Relaxed structures from a DFT study of Ti on Ga's site at the coherent twin boundary on (111) in GaP (F-43m); a rotation twin

They can include metastable forms, forms that only their symmetry keeps from distorting, and reference structures, such as a clean host or a free molecule. Many lattices were held, and may come from another functional. Learned potentials proposed many of the starting structures, and made any amorphous part.

A periodic cell with the fault and a point defect at one site (143 Ga, 144 P and 1 Ti atoms, charge +1), relaxed in r2SCAN:
288
Lattice="11.5961 -6.695 0 0 13.3901 0 0 0 37.8991" pbc="T T T"
P 5.798 -3.348 2.351
P 9.664 -3.348 2.351
P 0 0 2.351
P 3.865 0 2.351
P 7.731 0 2.351
P 1.933 3.347 2.35
P 5.798 3.347 2.351
P 9.664 3.347 2.351
P 0 6.695 2.351
P 3.866 6.695 2.35
P 7.731 6.695 2.351
P 1.933 10.042 2.351
Ga 7.731 -4.464 3.134
Ga 1.933 -1.116 3.134
Ga 5.798 -1.116 3.134
Ga 9.664 -1.116 3.134
Ga 0 2.232 3.134
Ga 3.866 2.232 3.134
Ga 7.731 2.232 3.134
Ga 1.933 5.579 3.134
Ga 5.798 5.579 3.134
Ga 9.664 5.579 3.134
Ga 0 8.927 3.134
Ga 3.866 8.926 3.134
P 7.731 -4.463 5.505
P 1.933 -1.115 5.505
P 5.799 -1.115 5.505
P 9.664 -1.115 5.505
P 0 2.233 5.505
P 3.866 2.233 5.505
P 7.731 2.233 5.505
P 1.933 5.58 5.505
P 5.799 5.58 5.505
P 9.664 5.58 5.505
P 0 8.928 5.505
P 3.866 8.927 5.505
Ga 9.664 -5.578 6.287
Ga 3.866 -2.231 6.286
Ga 7.732 -2.231 6.287
Ga 1.933 1.117 6.285
Ga 5.799 1.116 6.285
Ga 9.664 1.117 6.287
Ga 0 4.464 6.286
Ga 3.866 4.465 6.285
Ga 7.732 4.465 6.286
Ga 1.933 7.812 6.287
Ga 5.799 7.812 6.287
Ga 0.001 11.159 6.287
P 9.663 -5.576 8.659
P 3.866 -2.232 8.658
P 7.731 -2.23 8.659
P 11.595 -2.229 8.658
P 1.933 1.118 8.658
P 5.799 1.117 8.658
P 9.664 1.119 8.659
P 3.865 4.466 8.658
P 7.733 4.466 8.658
P 1.933 7.813 8.659
P 5.799 7.813 8.659
P 0.001 11.16 8.659
Ga 5.799 -3.346 9.446
Ga 9.664 -3.345 9.447
Ga 0 0.002 9.442
Ga 3.866 0 9.439
Ga 7.731 0.002 9.443
Ga 9.664 3.35 9.447
Ga 1.931 3.351 9.439
Ga 5.8 3.351 9.439
Ga 0 6.698 9.446
Ga 3.866 6.698 9.443
Ga 7.732 6.697 9.447
Ga 1.933 10.044 9.447
P 5.798 -3.348 11.832
P 9.661 -3.344 11.832
P 3.865 -0.005 11.828
P 7.735 0 11.832
P 11.594 0.004 11.832
P 1.926 3.354 11.828
P 5.804 3.354 11.828
P 9.666 3.352 11.833
P 3.865 6.703 11.832
P 7.733 6.698 11.832
P 11.592 6.695 11.831
P 1.933 10.042 11.832
Ga 9.663 -5.573 12.621
Ga 7.727 -2.232 12.621
Ga 11.589 -2.225 12.619
Ga 1.932 1.118 12.586
Ga 5.799 1.118 12.586
Ga 9.664 1.122 12.621
Ga 3.865 4.466 12.585
Ga 7.738 4.47 12.619
Ga 1.929 7.812 12.621
Ga 5.802 7.811 12.621
Ga 0.003 11.158 12.621
Ga 3.865 11.152 12.619
P 9.66 -5.578 14.99
P 7.733 -2.233 14.99
P 11.587 -2.225 14.989
P 1.91 1.105 14.986
P 5.821 1.104 14.985
P 9.667 1.117 14.99
P 3.865 4.493 14.985
P 7.739 4.47 14.989
P 11.594 4.463 14.99
P 1.931 7.817 14.99
P 5.799 7.817 14.99
P 3.865 11.151 14.989
Ga 7.731 -4.462 15.793
Ga 11.564 -4.442 15.8
Ga 5.797 -1.152 15.8
Ga 9.656 -1.11 15.792
Ti 3.866 2.235 15.78
Ga 7.762 2.253 15.8
Ga 1.899 5.6 15.8
Ga 5.83 5.599 15.8
Ga 9.67 5.585 15.792
Ga 0 8.929 15.793
Ga 3.865 8.921 15.792
Ga 1.934 12.239 15.8
P 7.731 -4.462 18.154
P 11.589 -4.465 18.159
P 5.804 -1.12 18.158
P 9.664 -1.115 18.154
P 3.865 2.233 18.172
P 7.738 2.23 18.158
P 1.931 5.588 18.158
P 5.799 5.588 18.158
P 9.663 5.58 18.154
P 0 8.928 18.154
P 3.865 8.928 18.154
P 1.927 12.27 18.158
Ga 9.656 -3.344 18.954
Ga 3.865 -0.036 18.96
Ga 7.736 -0.002 18.954
Ga 11.589 0.006 18.954
Ga 1.9 3.367 18.96
Ga 5.829 3.367 18.96
Ga 9.67 3.352 18.954
Ga 3.865 6.702 18.954
Ga 7.737 6.7 18.954
Ga 11.59 6.693 18.954
Ga 1.932 10.036 18.954
Ga 5.799 10.035 18.954
P 5.799 -3.349 21.312
P 9.663 -3.348 21.313
P 3.866 0 21.315
P 7.733 -0.001 21.312
P 1.933 3.347 21.315
P 5.798 3.347 21.315
P 9.665 3.347 21.312
P 0 6.696 21.312
P 3.866 6.696 21.312
P 7.731 6.696 21.313
P 11.595 6.694 21.312
P 1.932 10.041 21.313
Ga 9.663 -5.579 22.107
Ga 7.731 -2.233 22.107
Ga 11.591 -2.229 22.106
Ga 1.929 1.113 22.105
Ga 5.802 1.113 22.105
Ga 9.664 1.116 22.107
Ga 3.865 4.467 22.105
Ga 7.736 4.466 22.106
Ga 1.932 7.81 22.107
Ga 5.799 7.81 22.107
Ga 0 11.157 22.107
Ga 3.866 11.152 22.106
P 3.865 -2.233 24.465
P 7.731 -2.233 24.466
P 1.933 1.114 24.464
P 5.798 1.114 24.465
P 9.664 1.114 24.466
P 0.001 4.461 24.465
P 3.865 4.461 24.464
P 7.73 4.461 24.466
P 1.933 7.809 24.466
P 5.798 7.809 24.466
P 9.663 7.809 24.467
P 0 11.157 24.466
Ga 5.798 -1.117 25.257
Ga 9.663 -1.118 25.257
Ga 0 2.23 25.257
Ga 3.865 2.23 25.257
Ga 7.731 2.229 25.257
Ga 1.933 5.577 25.257
Ga 5.798 5.578 25.257
Ga 9.663 5.577 25.257
Ga 0 8.925 25.258
Ga 3.865 8.925 25.257
Ga 7.731 8.925 25.258
Ga 1.932 12.272 25.257
P 5.798 -1.118 27.617
P 9.663 -1.119 27.617
P 0 2.229 27.617
P 3.865 2.229 27.617
P 7.73 2.229 27.617
P 1.932 5.576 27.617
P 5.798 5.576 27.617
P 9.663 5.576 27.618
P -0.001 8.924 27.618
P 3.865 8.924 27.617
P 7.73 8.924 27.618
P 1.932 12.272 27.617
Ga 9.663 -3.351 28.413
Ga 3.865 -0.003 28.413
Ga 7.73 -0.003 28.413
Ga 1.932 3.344 28.413
Ga 5.797 3.345 28.413
Ga 9.663 3.344 28.413
Ga 0 6.692 28.413
Ga 3.865 6.692 28.413
Ga 7.73 6.692 28.413
Ga 1.932 10.04 28.413
Ga 5.798 10.04 28.413
Ga 0 13.387 28.413
P 9.663 -3.35 30.788
P 3.865 -0.002 30.787
P 7.73 -0.002 30.787
P 1.932 3.345 30.787
P 5.798 3.345 30.788
P 9.663 3.345 30.788
P 0 6.693 30.788
P 3.865 6.693 30.787
P 7.73 6.692 30.788
P 1.932 10.04 30.788
P 5.798 10.04 30.788
P 0 13.388 30.788
Ga 5.798 -1.118 31.578
Ga 9.663 -1.118 31.578
Ga 0 2.23 31.578
Ga 3.865 2.229 31.578
Ga 7.731 2.229 31.578
Ga 1.933 5.577 31.578
Ga 5.798 5.577 31.578
Ga 9.663 5.577 31.578
Ga 0 8.925 31.578
Ga 3.865 8.924 31.578
Ga 7.731 8.924 31.578
Ga 1.933 12.272 31.578
P 5.798 -1.118 33.942
P 9.663 -1.118 33.942
P 0 2.23 33.942
P 3.865 2.23 33.942
P 7.73 2.23 33.942
P 1.932 5.577 33.942
P 5.798 5.577 33.942
P 9.663 5.577 33.942
P -0.001 8.925 33.942
P 3.865 8.925 33.942
P 7.73 8.925 33.942
P 1.932 12.272 33.942
Ga 7.731 -2.233 34.728
Ga 1.933 1.114 34.728
Ga 5.798 1.114 34.728
Ga 9.663 1.114 34.728
Ga 0 4.461 34.728
Ga 3.865 4.462 34.728
Ga 7.731 4.462 34.728
Ga 1.933 7.809 34.728
Ga 5.798 7.809 34.728
Ga 9.663 7.809 34.728
Ga 0 11.156 34.728
Ga 3.865 11.156 34.728
P 7.731 -2.233 37.096
P 1.933 1.114 37.095
P 5.798 1.114 37.095
P 9.663 1.114 37.095
P 0 4.462 37.095
P 3.865 4.462 37.095
P 7.731 4.462 37.095
P 1.932 7.81 37.095
P 5.798 7.809 37.095
P 9.663 7.809 37.095
P 0 11.157 37.095
P 3.865 11.157 37.095
Ga 5.798 -3.349 37.881
Ga 9.663 -3.349 37.881
Ga 0 -0.001 37.881
Ga 3.865 -0.001 37.881
Ga 7.731 -0.001 37.881
Ga 1.933 3.346 37.88
Ga 5.798 3.346 37.881
Ga 9.663 3.346 37.881
Ga 0 6.694 37.881
Ga 3.865 6.694 37.88
Ga 7.731 6.694 37.88
Ga 1.933 10.041 37.881

A periodic cell with the fault and a point defect at one site (143 Ga, 144 P and 1 Ti atoms, charge +1), relaxed in r2SCAN:
288
Lattice="11.5961 -6.695 0 0 13.3901 0 0 0 37.8991" pbc="T T T"
P 3.866 -0.021 2.346
P 1.913 3.362 2.346
P 5.822 3.363 2.345
P 11.589 6.693 2.35
P 5.8 -3.349 2.352
P 9.661 -3.344 2.351
P 7.74 -0.003 2.35
P 11.595 0.004 2.351
P 9.668 3.35 2.351
P 3.867 6.706 2.35
P 7.735 6.7 2.351
P 1.933 10.042 2.352
Ti 3.868 2.237 3.147
Ga 7.732 -4.461 3.154
Ga 11.566 -4.48 3.161
Ga 5.831 -1.131 3.162
Ga 9.67 -1.117 3.154
Ga 7.764 2.214 3.162
Ga 1.935 5.618 3.162
Ga 5.799 5.618 3.162
Ga 9.658 5.577 3.154
Ga 0.001 8.929 3.154
Ga 3.866 8.936 3.154
Ga 1.902 12.259 3.161
P 7.731 -4.461 5.515
P 11.589 -4.459 5.519
P 5.8 -1.121 5.52
P 9.664 -1.114 5.516
P 3.865 2.234 5.539
P 7.738 2.236 5.52
P 1.927 5.587 5.52
P 5.804 5.586 5.52
P 9.664 5.581 5.516
P 0 8.929 5.515
P 3.866 8.928 5.515
P 1.931 12.269 5.52
Ga 7.738 -2.234 6.315
Ga 11.592 -2.227 6.315
Ga 1.9 1.099 6.323
Ga 5.831 1.099 6.323
Ga 9.671 1.115 6.315
Ga 3.865 4.503 6.323
Ga 7.736 4.468 6.315
Ga 11.59 4.46 6.315
Ga 1.933 7.821 6.315
Ga 5.799 7.82 6.315
Ga 9.657 7.81 6.315
Ga 3.865 11.155 6.315
P 9.661 -5.578 8.673
P 3.865 -2.232 8.672
P 7.731 -2.231 8.673
P 11.594 -2.229 8.672
P 1.931 1.117 8.677
P 5.798 1.117 8.677
P 9.664 1.117 8.672
P 3.864 4.466 8.676
P 7.731 4.466 8.672
P 11.595 4.463 8.673
P 1.931 7.813 8.673
P 5.798 7.813 8.672
Ga 5.798 -3.346 9.472
Ga 9.663 -3.347 9.473
Ga 3.864 -0.004 9.471
Ga 7.736 -0.002 9.472
Ga 9.663 3.348 9.473
Ga 1.928 3.351 9.471
Ga 5.801 3.351 9.471
Ga -0.001 6.697 9.473
Ga 3.864 6.703 9.472
Ga 7.729 6.697 9.473
Ga 11.589 6.693 9.472
Ga 1.931 10.044 9.473
P 5.797 -3.347 11.843
P 9.662 -3.347 11.844
P -0.001 0.001 11.843
P 3.864 0 11.842
P 7.729 0.001 11.843
P 1.932 3.348 11.842
P 5.797 3.348 11.842
P 9.663 3.348 11.843
P -0.001 6.696 11.843
P 3.864 6.695 11.843
P 7.73 6.696 11.843
P 1.932 10.043 11.843
Ga 9.662 -5.578 12.637
Ga 3.864 -2.232 12.637
Ga 7.73 -2.231 12.637
Ga 11.595 -2.231 12.637
Ga 1.932 1.116 12.637
Ga 5.797 1.116 12.637
Ga 9.662 1.117 12.637
Ga 3.864 4.464 12.637
Ga 7.73 4.464 12.637
Ga 1.931 7.811 12.637
Ga 5.797 7.811 12.637
Ga -0.001 11.158 12.637
P 7.729 -2.232 14.997
P 11.595 -2.232 14.997
P 1.931 1.115 14.997
P 5.796 1.115 14.996
P 9.662 1.115 14.997
P 3.864 4.463 14.996
P 7.729 4.462 14.997
P 11.594 4.463 14.997
P 1.931 7.81 14.997
P 5.796 7.81 14.997
P 9.662 7.81 14.997
P 3.864 11.158 14.997
Ga 11.594 -4.464 15.787
Ga 5.796 -1.116 15.787
Ga 9.662 -1.117 15.787
Ga 3.863 2.231 15.787
Ga 7.729 2.231 15.787
Ga 11.594 2.231 15.787
Ga 1.931 5.578 15.787
Ga 5.796 5.579 15.787
Ga 9.661 5.578 15.787
Ga 3.863 8.926 15.787
Ga 7.729 8.926 15.787
Ga 1.931 12.273 15.787
P 11.593 -4.465 18.15
P 5.795 -1.118 18.15
P 3.862 2.23 18.15
P 7.727 2.229 18.15
P 11.593 2.23 18.15
P 1.93 5.577 18.15
P 5.795 5.577 18.15
P 9.66 5.577 18.15
P 7.728 8.924 18.15
P 1.93 12.272 18.15
P 9.66 -1.118 18.15
P 3.862 8.925 18.15
Ga 9.66 -3.35 18.938
Ga 3.862 -0.002 18.938
Ga 7.727 -0.002 18.938
Ga 11.593 -0.002 18.939
Ga 1.929 3.345 18.938
Ga 5.795 3.346 18.939
Ga 9.66 3.345 18.938
Ga 3.862 6.693 18.938
Ga 7.727 6.693 18.938
Ga 11.593 6.693 18.939
Ga 1.929 10.04 18.938
Ga 5.795 10.041 18.939
P 9.662 -3.35 21.303
P 3.864 -0.002 21.303
P 7.729 -0.002 21.304
P 11.595 -0.002 21.304
P 1.931 3.345 21.304
P 5.796 3.345 21.304
P 9.662 3.345 21.303
P 3.864 6.693 21.304
P 7.729 6.693 21.303
P 11.594 6.693 21.303
P 1.931 10.04 21.303
P 5.797 10.041 21.303
Ga 7.73 -2.234 22.09
Ga 11.595 -2.234 22.091
Ga 1.931 1.113 22.09
Ga 5.797 1.113 22.091
Ga 9.662 1.114 22.09
Ga 3.864 4.461 22.09
Ga 7.729 4.461 22.09
Ga 11.594 4.461 22.09
Ga 1.931 7.809 22.09
Ga 5.797 7.809 22.09
Ga 9.662 7.809 22.09
Ga 3.864 11.156 22.09
P 7.73 -2.234 24.457
P 1.932 1.114 24.457
P 5.798 1.114 24.458
P 9.663 1.114 24.457
P 0 4.461 24.458
P 3.865 4.461 24.457
P 7.73 4.461 24.457
P 1.932 7.809 24.457
P 5.798 7.809 24.457
P 9.663 7.809 24.457
P 0 11.156 24.457
P 3.865 11.157 24.457
Ga 5.798 -1.118 25.242
Ga 9.663 -1.118 25.242
Ga 0 2.23 25.242
Ga 3.865 2.229 25.242
Ga 7.731 2.229 25.242
Ga 1.933 5.577 25.242
Ga 5.798 5.577 25.242
Ga 9.663 5.577 25.242
Ga 0 8.925 25.242
Ga 3.865 8.925 25.242
Ga 7.731 8.924 25.242
Ga 1.932 12.272 25.242
P 7.732 -4.465 27.61
P 1.934 -1.118 27.61
P 5.799 -1.117 27.61
P 9.664 -1.118 27.61
P 0.001 2.23 27.61
P 3.866 2.23 27.61
P 7.732 2.23 27.61
P 1.934 5.577 27.61
P 5.799 5.578 27.61
P 9.664 5.577 27.61
P 0.001 8.925 27.61
P 3.866 8.925 27.61
Ga 5.799 -3.349 28.398
Ga 9.664 -3.349 28.399
Ga 3.866 -0.002 28.399
Ga 7.732 -0.002 28.399
Ga 1.933 3.346 28.399
Ga 5.799 3.346 28.398
Ga 9.664 3.346 28.399
Ga 0.001 6.693 28.398
Ga 3.866 6.694 28.399
Ga 7.732 6.693 28.399
Ga 1.934 10.041 28.399
Ga 0.001 13.388 28.398
P 5.8 -3.349 30.781
P 9.665 -3.348 30.781
P 0.001 -0.001 30.781
P 3.867 -0.001 30.782
P 7.733 -0.001 30.782
P 1.934 3.347 30.782
P 5.8 3.347 30.781
P 9.665 3.347 30.781
P 0.001 6.695 30.781
P 3.867 6.695 30.782
P 7.733 6.695 30.781
P 1.934 10.042 30.781
Ga 7.733 -4.464 31.566
Ga 1.934 -1.117 31.564
Ga 5.8 -1.117 31.564
Ga 9.666 -1.117 31.565
Ga 0.002 2.231 31.564
Ga 3.867 2.231 31.564
Ga 7.733 2.231 31.564
Ga 1.934 5.579 31.564
Ga 5.8 5.579 31.564
Ga 9.665 5.578 31.565
Ga 0.002 8.926 31.566
Ga 3.867 8.927 31.565
P 7.733 -4.463 33.936
P 1.934 -1.117 33.936
P 5.801 -1.117 33.936
P 9.665 -1.115 33.937
P 0 2.232 33.936
P 3.868 2.232 33.936
P 7.735 2.232 33.936
P 1.934 5.581 33.936
P 5.801 5.581 33.936
P 9.666 5.58 33.937
P 0.002 8.927 33.936
P 3.868 8.926 33.937
Ga 9.664 -5.579 34.719
Ga 3.867 -2.231 34.715
Ga 7.734 -2.232 34.719
Ga 1.933 1.115 34.711
Ga 5.802 1.115 34.711
Ga 9.667 1.116 34.719
Ga 0.002 4.463 34.715
Ga 3.867 4.466 34.711
Ga 7.733 4.464 34.714
Ga 1.935 7.813 34.72
Ga 5.801 7.812 34.72
Ga 0.001 11.157 34.719
P 9.663 -5.579 37.093
P 7.735 -2.232 37.093
P 11.593 -2.228 37.091
P 1.928 1.113 37.088
P 5.806 1.113 37.088
P 9.667 1.116 37.093
P 3.867 4.472 37.088
P 7.738 4.467 37.091
P 1.935 7.815 37.093
P 5.8 7.814 37.093
P 0 11.158 37.092
P 3.867 11.154 37.092
Ga 3.867 0.001 37.843
Ga 1.934 3.349 37.843
Ga 5.801 3.349 37.842
Ga 9.665 -3.35 37.88
Ga 5.804 -3.345 37.88
Ga 7.74 -0.003 37.878
Ga 9.666 3.345 37.88
Ga 0.005 6.699 37.88
Ga 3.867 6.705 37.878
Ga 7.729 6.699 37.88
Ga 11.59 6.692 37.877
Ga 1.931 10.046 37.88

A periodic cell with the fault and a point defect at one site (143 Ga, 144 P and 1 Ti atoms, charge +1), relaxed in r2SCAN:
288
Lattice="11.5961 -6.695 0 0 13.3901 0 0 0 37.8991" pbc="T T T"
Ga 9.664 -3.314 0.006
Ga 3.896 -0.023 0.006
Ga 7.73 -0.004 0
Ga 5.791 3.34 -0.001
Ga 9.631 3.327 0.006
Ga 1.931 3.381 0.006
Ga 0 6.699 -0.001
Ga 3.865 6.691 0
Ga 7.699 6.672 0.006
Ga 1.965 10.022 0.006
Ga 5.805 10.035 -0.001
P 9.656 -3.345 2.364
P 3.871 0.001 2.364
P 7.73 -0.002 2.362
P 5.797 3.346 2.36
P 9.661 3.338 2.364
P 1.937 3.35 2.364
P -0.001 6.693 2.361
P 3.864 6.693 2.361
P 7.723 6.696 2.364
P 1.932 10.033 2.364
P 5.797 10.041 2.361
P -0.001 13.389 2.379
Ga 5.803 -1.12 3.16
Ga 9.662 -1.111 3.16
Ga 3.869 2.233 3.161
Ga 7.724 2.226 3.16
Ga -0.001 2.267 3.166
Ga 1.932 5.584 3.16
Ga 5.791 5.575 3.16
Ga 9.631 5.56 3.167
Ga -0.001 8.92 3.161
Ga 3.87 8.922 3.16
Ga 7.725 8.928 3.161
Ga 1.963 12.255 3.167
P 7.727 -4.462 5.519
P 11.594 -4.464 5.521
P 1.93 -1.115 5.521
P 5.797 -1.116 5.519
P 9.661 -1.115 5.519
P 3.865 2.233 5.519
P 7.728 2.23 5.519
P 11.594 2.23 5.519
P 1.932 5.58 5.519
P 5.795 5.579 5.519
P 9.662 5.58 5.521
P 3.864 8.926 5.519
Ga 9.658 -5.577 6.311
Ga 3.868 -2.234 6.311
Ga 7.73 -2.231 6.313
Ga 11.595 -2.226 6.312
Ga 1.935 1.119 6.311
Ga 5.797 1.115 6.313
Ga 9.661 1.116 6.313
Ga 3.863 4.464 6.313
Ga 7.725 4.461 6.312
Ga 11.594 4.459 6.311
Ga 1.932 7.811 6.313
Ga 5.796 7.81 6.313
P 9.662 -5.578 8.669
P 3.863 -2.23 8.67
P 7.729 -2.23 8.671
P 11.594 -2.231 8.67
P 1.931 1.117 8.67
P 5.797 1.117 8.671
P 9.661 1.117 8.671
P 3.864 4.465 8.671
P 7.73 4.465 8.67
P 11.594 4.465 8.67
P 1.931 7.812 8.671
P 5.796 7.812 8.671
Ga 11.594 -6.693 9.467
Ga 5.796 -3.346 9.467
Ga 9.661 -3.346 9.467
Ga 3.865 0.002 9.467
Ga 7.729 0.001 9.468
Ga 11.595 0.002 9.467
Ga 1.932 3.349 9.467
Ga 5.797 3.349 9.467
Ga 9.662 3.348 9.467
Ga 3.864 6.696 9.468
Ga 7.729 6.697 9.467
Ga 1.931 10.043 9.467
P 11.595 -6.691 11.839
P 5.796 -3.344 11.84
P 9.662 -3.344 11.84
P 3.864 0.004 11.84
P 7.729 0.004 11.841
P 11.594 0.003 11.84
P 1.931 3.351 11.84
P 5.797 3.351 11.84
P 9.662 3.351 11.84
P 3.864 6.699 11.841
P 7.729 6.699 11.84
P 1.931 10.046 11.84
Ga 9.662 -5.575 12.632
Ga 3.863 -2.228 12.632
Ga 7.729 -2.228 12.632
Ga 11.594 -2.228 12.632
Ga 1.931 1.12 12.632
Ga 5.796 1.12 12.632
Ga 9.662 1.12 12.632
Ga 3.864 4.467 12.632
Ga 7.729 4.467 12.632
Ga 11.594 4.467 12.632
Ga 1.931 7.815 12.632
Ga 5.796 7.815 12.632
P 9.663 -5.574 14.993
P 3.865 -2.227 14.993
P 7.73 -2.227 14.993
P 1.932 1.121 14.993
P 5.797 1.121 14.993
P 9.663 1.121 14.993
P -0.001 4.468 14.994
P 3.865 4.468 14.993
P 7.73 4.468 14.993
P 1.932 7.816 14.993
P 5.798 7.816 14.994
P -0.001 11.164 14.993
Ga 7.731 -4.458 15.782
Ga 1.932 -1.111 15.782
Ga 5.798 -1.11 15.782
Ga 9.663 -1.111 15.782
Ga 0 2.237 15.782
Ga 3.864 2.237 15.782
Ga 7.73 2.237 15.782
Ga 1.932 5.584 15.782
Ga 5.798 5.585 15.782
Ga 9.663 5.584 15.782
Ga -0.001 8.932 15.782
Ga 3.865 8.932 15.782
P 7.732 -4.458 18.147
P 1.934 -1.111 18.147
P 5.799 -1.11 18.147
P 9.664 -1.11 18.147
P 0.001 2.237 18.147
P 3.866 2.237 18.147
P 7.732 2.237 18.147
P 1.934 5.585 18.147
P 5.799 5.585 18.147
P 9.664 5.585 18.147
P 0.001 8.932 18.147
P 3.866 8.932 18.147
Ga 5.799 -3.342 18.934
Ga 9.664 -3.342 18.934
Ga 0.001 0.005 18.934
Ga 3.866 0.005 18.934
Ga 7.732 0.006 18.934
Ga 1.934 3.353 18.934
Ga 5.799 3.353 18.934
Ga 9.664 3.353 18.934
Ga 0.001 6.7 18.934
Ga 3.866 6.7 18.934
Ga 7.732 6.701 18.934
Ga 1.934 10.048 18.934
P 5.8 -3.344 21.302
P 9.665 -3.344 21.301
P 0.002 0.003 21.301
P 3.867 0.004 21.301
P 7.733 0.003 21.301
P 1.935 3.351 21.301
P 5.8 3.351 21.302
P 9.665 3.351 21.301
P 0.002 6.698 21.302
P 3.867 6.699 21.301
P 7.733 6.699 21.301
P 1.935 10.046 21.301
Ga 9.665 -5.576 22.087
Ga 3.867 -2.228 22.087
Ga 7.733 -2.228 22.087
Ga 1.934 1.119 22.086
Ga 5.8 1.119 22.087
Ga 9.665 1.119 22.087
Ga 0.002 4.466 22.087
Ga 3.867 4.467 22.087
Ga 7.733 4.467 22.087
Ga 1.935 7.814 22.087
Ga 5.8 7.814 22.087
Ga 0.002 11.161 22.087
P 9.666 -5.579 24.456
P 3.868 -2.231 24.456
P 7.733 -2.231 24.456
P 1.935 1.116 24.456
P 5.801 1.117 24.456
P 9.666 1.116 24.456
P 0.002 4.464 24.456
P 3.868 4.464 24.456
P 7.733 4.464 24.456
P 1.935 7.811 24.456
P 5.8 7.812 24.456
P 0.002 11.159 24.456
Ga 7.733 -4.463 25.239
Ga 1.935 -1.115 25.239
Ga 5.8 -1.115 25.239
Ga 9.665 -1.116 25.239
Ga 0.002 2.232 25.239
Ga 3.867 2.232 25.239
Ga 7.733 2.232 25.239
Ga 1.935 5.58 25.239
Ga 5.8 5.58 25.239
Ga 9.666 5.58 25.239
Ga 0.002 8.927 25.239
Ga 3.867 8.927 25.239
P 7.733 -4.466 27.609
P 1.936 -1.119 27.609
P 5.801 -1.118 27.609
P 9.666 -1.118 27.609
P 0.002 2.23 27.609
P 3.868 2.229 27.609
P 7.733 2.229 27.609
P 1.935 5.577 27.61
P 5.8 5.577 27.609
P 9.665 5.576 27.609
P 0.002 8.924 27.609
P 3.868 8.924 27.609
Ga 9.665 -3.35 28.396
Ga 3.868 -0.003 28.396
Ga 7.733 -0.003 28.398
Ga 1.935 3.345 28.396
Ga 5.8 3.345 28.396
Ga 9.665 3.344 28.396
Ga 0.002 6.693 28.397
Ga 3.868 6.692 28.398
Ga 7.733 6.692 28.396
Ga 1.935 10.039 28.396
Ga 5.8 10.04 28.396
Ga 0.002 13.387 28.395
P 9.665 -3.35 30.781
P 3.869 -0.005 30.781
P 7.733 -0.005 30.782
P 1.935 3.345 30.781
P 5.8 3.343 30.782
P 9.664 3.341 30.781
P 0.002 6.691 30.783
P 3.867 6.69 30.782
P 7.731 6.69 30.781
P 1.936 10.036 30.781
P 5.8 10.038 30.782
P 0.002 13.386 30.781
Ga 5.801 -1.121 31.566
Ga 9.665 -1.119 31.567
Ga 0.002 2.229 31.558
Ga 3.867 2.227 31.562
Ga 7.732 2.226 31.567
Ga 1.935 5.576 31.567
Ga 5.799 5.574 31.567
Ga 9.664 5.573 31.558
Ga 0.002 8.923 31.563
Ga 3.868 8.921 31.567
Ga 7.733 8.922 31.562
Ga 1.936 12.268 31.558
P 5.801 -1.122 33.938
P 9.664 -1.118 33.939
P 0.001 2.234 33.933
P 3.871 2.229 33.937
P 7.729 2.225 33.939
P 1.933 5.577 33.938
P 5.796 5.573 33.938
P 9.658 5.571 33.933
P 0.001 8.917 33.938
P 3.869 8.921 33.938
P 7.727 8.924 33.937
P 1.94 12.266 33.933
Ga 7.735 -2.234 34.724
Ga 1.934 1.111 34.688
Ga 5.799 1.106 34.725
Ga 9.66 1.113 34.724
Ga 0.001 4.466 34.722
Ga 3.863 4.461 34.725
Ga 7.725 4.454 34.722
Ga 1.938 7.808 34.725
Ga 5.798 7.801 34.725
Ga 9.664 7.806 34.688
Ga 3.873 11.15 34.722
Ga 0.001 11.153 34.688
P 7.728 -2.232 37.095
P 1.955 1.125 37.09
P 5.801 1.113 37.096
P 9.662 1.109 37.095
P 0 4.47 37.093
P 3.867 4.462 37.095
P 7.722 4.455 37.093
P 1.933 7.804 37.095
P 5.794 7.808 37.096
P 9.641 7.82 37.089
P 0 11.13 37.09
P 3.873 11.149 37.093
Ti -0.001 13.387 37.888
